Relaxed structures from a DFT study of interstitial F in amorphous In-Ga oxide (In:Ga = 2:1)

They can include metastable forms and reference structures, such as a clean host or a free molecule. Learned potentials proposed many of the starting structures, and made any amorphous part.

A periodic cell (FGa24In48O108, charge -1), relaxed in r2SCAN:
181
Lattice="13.1881 0 0 0 13.1881 0 0 0 13.1881" pbc="T T T"
In 2.495 0.895 0.202
In 8.34 0.98 0.243
O 2.807 11.963 0.335
O 7.425 7.509 0.36
O 11.93 10.626 0.401
In 0.745 11.226 0.414
O 10.256 12.939 0.483
O 10.61 8.148 0.595
O 2.477 6.976 0.747
Ga 4.434 11.2 0.816
O 3.774 3.626 0.934
In 10.035 4.109 0.942
Ga 8.854 8.495 0.936
Ga 0.652 7.097 0.987
O 8.261 10.271 0.975
In 11.89 0.985 1.055
O 0.715 0.39 1.227
O 6.375 1.979 1.346
Ga 0.227 4.043 1.321
O 11.863 3.067 1.375
O 7.389 4.859 1.455
O 0.421 8.823 1.605
Ga 11.757 9.268 1.647
O 9.008 2.471 1.782
O 5.587 8.481 1.912
O 12.967 5.803 1.982
O 7.836 13.049 1.989
O 3.574 0.882 2.079
In 9.493 11.826 2.183
Ga 7.092 3.322 2.425
In 6.782 6.697 2.415
In 3.608 7.663 2.426
In 5.812 0.274 2.493
O 5.231 11.408 2.459
O 4.734 5.988 2.605
O 1.355 3.628 2.713
O 10.063 5.29 2.736
O 0.697 11.326 2.652
O 8.333 8.227 2.753
O 3.063 9.609 2.793
In 6.822 9.987 2.837
In 3.381 2.908 2.929
O 10.98 0.22 2.974
O 10.945 10.467 2.956
In 1.906 13.09 3.135
O 11.63 8.043 3.205
Ga 11.532 6.207 3.303
O 5.414 3.447 3.455
In 9.661 1.762 3.644
In 1.092 9.369 3.557
O 1.919 7.293 3.898
O 8.47 10.767 3.887
O 7.945 3.105 4.129
In 1.346 5.229 4.067
In 9.85 8.806 4.075
In 12.185 11.952 4.06
Ga 3.918 10.335 4.246
Ga 5.008 5.244 4.314
O 6.976 5.826 4.277
O 0.368 0.224 4.543
O 5.73 0.641 4.508
O 2.642 1.525 4.546
O 3.124 11.94 4.527
O 3.199 4.435 4.576
In 8.938 5.013 4.613
O 10.612 3.32 4.693
O 12.597 5.542 4.672
O 5.604 9.788 4.681
O 8.894 0.455 5.09
O 9.994 6.811 5.059
O 0.072 10.31 5.142
In 6.195 2.549 5.27
O 4.631 6.854 5.393
O 2.764 9.544 5.586
In 4.047 0.22 5.708
Ga 1.174 1.259 5.841
In 8.996 11.574 5.785
O 11.093 11.846 5.943
In 2.761 7.474 5.963
O 5.452 4.395 6.052
O 9.83 9.421 6.069
Ga 11.367 2.932 6.266
Ga 6.293 9.565 6.362
O 7.233 8.05 6.533
In 1.572 11.084 6.488
In 3.362 3.805 6.647
O 1.617 5.745 6.57
In 12.697 6.235 6.595
Ga 8.857 1.216 6.728
O 4.539 2.028 6.68
In 6.193 6.235 6.714
O 7.173 11.146 6.717
O 12.437 1.463 6.757
O 8.241 5.388 6.8
In 11.808 9.91 6.757
O 1.539 2.764 6.869
In 9.239 7.482 6.943
O 2.127 13.093 6.853
O 7.278 2.079 7.07
O 12.962 8.195 7.178
O 9.882 2.618 7.314
O 12.141 4.233 7.37
O 4.829 12.511 7.566
O 9.35 12.947 7.712
O 10.957 6.644 7.92
O 12.991 11.357 7.863
In 11.556 12.924 7.949
O 2.942 7.673 8.023
In 8.329 3.791 8.142
O 5.411 9.666 8.167
Ga 6.298 11.544 8.342
In 5.63 1.668 8.416
O 2.431 10.631 8.418
In 0.158 2.68 8.47
O 3.814 4.686 8.492
Ga 3.582 9.217 8.709
O 11.004 9.404 8.683
In 2.138 5.86 8.803
O 5.816 6.585 8.776
In 3.099 12.705 8.834
Ga 11.367 5.09 8.941
Ga 12.135 7.901 9.02
O 8.712 8.162 8.979
O 13.125 6.091 9.24
O 6.621 3.375 9.363
O 7.818 10.856 9.44
O 6.538 13.173 9.423
O 12.19 1.156 9.48
O 3.867 1.405 9.515
O 9.548 4.899 9.479
In 6.685 8.283 9.589
Ga 9.575 10.02 9.645
O 1.548 3.598 9.748
O 8.94 1.925 9.814
O 10.537 11.872 9.829
O 1.299 12.863 9.793
In 8.67 12.944 9.756
O 0.205 8.882 9.943
In 0.518 10.92 9.884
O 12.026 3.777 10.078
In 5.303 5.04 10.126
Ga 9.222 6.671 10.055
O 3.49 8.809 10.505
O 4.139 11.691 10.491
Ga 2.864 2.492 10.647
O 10.917 7.107 10.629
O 7.591 6.615 10.814
In 10.744 2.353 10.873
Ga 0.121 0.573 11.001
Ga 7.716 2.768 10.998
O 2.125 6.147 10.972
In 0.391 4.812 11.162
O 3.956 3.854 11.315
In 1.492 8.09 11.327
O 6.343 9.303 11.345
In 5.405 13.14 11.327
O 9.516 9.927 11.515
Ga 3.427 10.368 11.529
O 12.866 12.022 11.618
O 1.522 1.661 11.677
O 6.633 4.079 11.801
O 8.534 12.61 11.823
O 6.782 1.46 11.912
O 1.592 10.145 11.869
In 10.796 11.619 12.043
O 11.979 1.343 12.147
In 7.601 10.764 12.134
O 4.103 1.288 12.205
O 5.021 6.249 12.223
O 9.216 2.829 12.305
F 11.871 4.919 12.49
Ga 11.152 6.843 12.456
O 13.044 7.201 12.51
In 7.587 5.652 12.651
In 5.479 8.152 12.845
In 5.281 2.848 12.927
In 3.21 5.246 12.866
O 9.653 5.775 12.92
O 5.858 11.87 12.938
O 1.222 4.401 13.016
O 4.068 9.637 13.113

A periodic cell (FGa24In48O108, charge -1), relaxed in HSE06:
181
Lattice="13.1881 0 0 0 13.1881 0 0 0 13.1881" pbc="T T T"
In 2.49 0.84 0.197
In 8.363 0.979 0.233
O 2.829 11.934 0.336
O 7.426 7.455 0.368
O 11.958 10.621 0.402
In 0.75 11.232 0.438
O 10.27 12.912 0.474
O 10.586 8.176 0.568
O 2.468 6.962 0.773
Ga 4.47 11.19 0.795
Ga 8.833 8.484 0.938
In 11.887 0.979 1.033
O 3.832 3.694 0.959
In 10.07 4.078 0.986
Ga 0.651 7.128 1.014
O 8.243 10.256 0.966
O 0.69 0.33 1.187
O 11.914 3.064 1.33
Ga 0.258 4.069 1.316
O 6.364 1.986 1.381
O 7.378 4.849 1.457
Ga 11.745 9.268 1.648
O 0.408 8.825 1.686
O 9.071 2.424 1.759
O 12.938 5.81 1.945
O 5.594 8.471 1.891
O 7.853 13.05 1.967
O 3.521 0.915 2.071
In 9.497 11.819 2.173
In 6.769 6.683 2.413
In 3.609 7.672 2.41
O 5.276 11.423 2.427
In 5.853 0.273 2.513
Ga 7.028 3.352 2.451
O 1.38 3.695 2.72
O 4.732 6.019 2.658
O 0.727 11.336 2.673
O 10.07 5.248 2.766
O 8.308 8.226 2.752
O 3.093 9.608 2.806
In 6.819 9.972 2.832
In 3.374 2.928 2.929
O 10.979 0.214 2.964
O 10.943 10.471 2.954
In 1.916 13.095 3.147
O 11.551 8.019 3.17
Ga 11.534 6.192 3.282
O 5.385 3.459 3.487
In 9.648 1.745 3.639
In 1.133 9.404 3.585
O 1.941 7.304 3.904
O 8.459 10.771 3.869
O 7.928 3.092 4.105
In 1.366 5.252 4.117
In 9.828 8.788 4.068
In 12.187 11.959 4.054
O 6.976 5.799 4.258
Ga 3.928 10.344 4.26
Ga 5.005 5.257 4.352
O 0.368 0.236 4.528
O 5.722 0.668 4.508
O 3.182 11.968 4.495
O 2.647 1.528 4.552
O 3.197 4.437 4.621
In 8.923 5.003 4.616
O 10.582 3.289 4.705
O 12.607 5.577 4.663
O 5.608 9.786 4.689
O 8.886 0.455 5.096
O 9.949 6.802 5.069
O 0.068 10.325 5.148
In 6.193 2.56 5.285
O 4.643 6.846 5.45
O 2.732 9.566 5.564
In 4.051 0.229 5.714
Ga 1.183 1.254 5.833
In 8.991 11.574 5.76
In 2.776 7.496 5.949
O 11.079 11.841 5.929
O 9.818 9.416 6.045
O 5.454 4.391 6.078
Ga 11.352 2.921 6.271
Ga 6.302 9.554 6.369
In 1.543 11.081 6.513
O 1.595 5.801 6.551
In 12.681 6.246 6.593
O 7.215 8.028 6.551
Ga 8.849 1.216 6.733
O 4.543 2.023 6.703
In 3.365 3.789 6.672
In 11.781 9.92 6.747
O 7.186 11.133 6.714
O 12.427 1.46 6.755
O 8.216 5.37 6.812
In 6.184 6.218 6.769
O 2.129 13.076 6.837
O 1.538 2.756 6.866
In 9.223 7.479 6.936
O 7.273 2.078 7.074
O 12.913 8.206 7.164
O 9.865 2.622 7.317
O 12.139 4.23 7.349
O 4.831 12.504 7.566
O 9.356 12.958 7.716
O 10.941 6.642 7.918
O 12.967 11.356 7.864
O 2.951 7.709 7.999
In 11.546 12.927 7.951
In 8.326 3.79 8.157
O 5.421 9.666 8.176
Ga 6.309 11.541 8.336
In 5.64 1.662 8.427
O 2.433 10.637 8.406
In 0.153 2.667 8.453
O 3.767 4.724 8.49
Ga 3.593 9.236 8.716
O 10.976 9.41 8.666
In 2.123 5.929 8.775
O 5.83 6.559 8.826
In 3.107 12.695 8.835
Ga 11.38 5.083 8.921
Ga 12.116 7.914 9.002
O 8.703 8.145 8.963
O 13.125 6.086 9.188
O 6.618 3.373 9.376
O 7.829 10.876 9.431
O 6.535 13.171 9.428
O 12.197 1.147 9.465
O 3.891 1.378 9.537
O 9.565 4.897 9.467
In 6.71 8.249 9.616
Ga 9.581 10.062 9.643
O 8.934 1.924 9.828
O 1.546 3.511 9.755
O 10.528 11.885 9.829
O 1.302 12.849 9.777
In 8.669 12.953 9.76
O 0.197 8.893 9.919
In 0.513 10.923 9.879
O 12.031 3.759 10.048
Ga 9.253 6.675 10.028
In 5.268 5.034 10.16
O 3.448 8.825 10.498
O 4.114 11.7 10.513
O 10.93 7.123 10.628
Ga 2.871 2.448 10.673
In 10.739 2.361 10.863
O 2.071 6.157 10.942
O 7.658 6.618 10.853
Ga 0.111 0.559 10.984
Ga 7.703 2.768 11.01
In 0.436 4.742 11.121
O 3.939 3.839 11.322
In 1.451 8.099 11.32
In 5.391 13.154 11.323
O 6.388 9.28 11.352
O 9.52 9.962 11.507
Ga 3.403 10.367 11.544
O 12.854 12.009 11.584
O 1.527 1.605 11.689
O 6.627 4.098 11.818
O 8.525 12.627 11.82
O 6.77 1.471 11.936
O 1.578 10.136 11.896
In 10.813 11.609 12.043
O 11.957 1.329 12.123
In 7.61 10.778 12.132
O 4.101 1.297 12.225
O 4.947 6.279 12.154
O 9.212 2.838 12.291
F 11.938 4.982 12.4
Ga 11.179 6.861 12.454
O 13.042 7.303 12.557
In 7.686 5.612 12.655
In 5.503 8.129 12.828
In 5.28 2.852 12.945
In 3.203 5.251 12.866
O 5.865 11.866 12.896
O 1.244 4.379 12.997
O 9.725 5.742 12.977
O 4.106 9.628 13.095
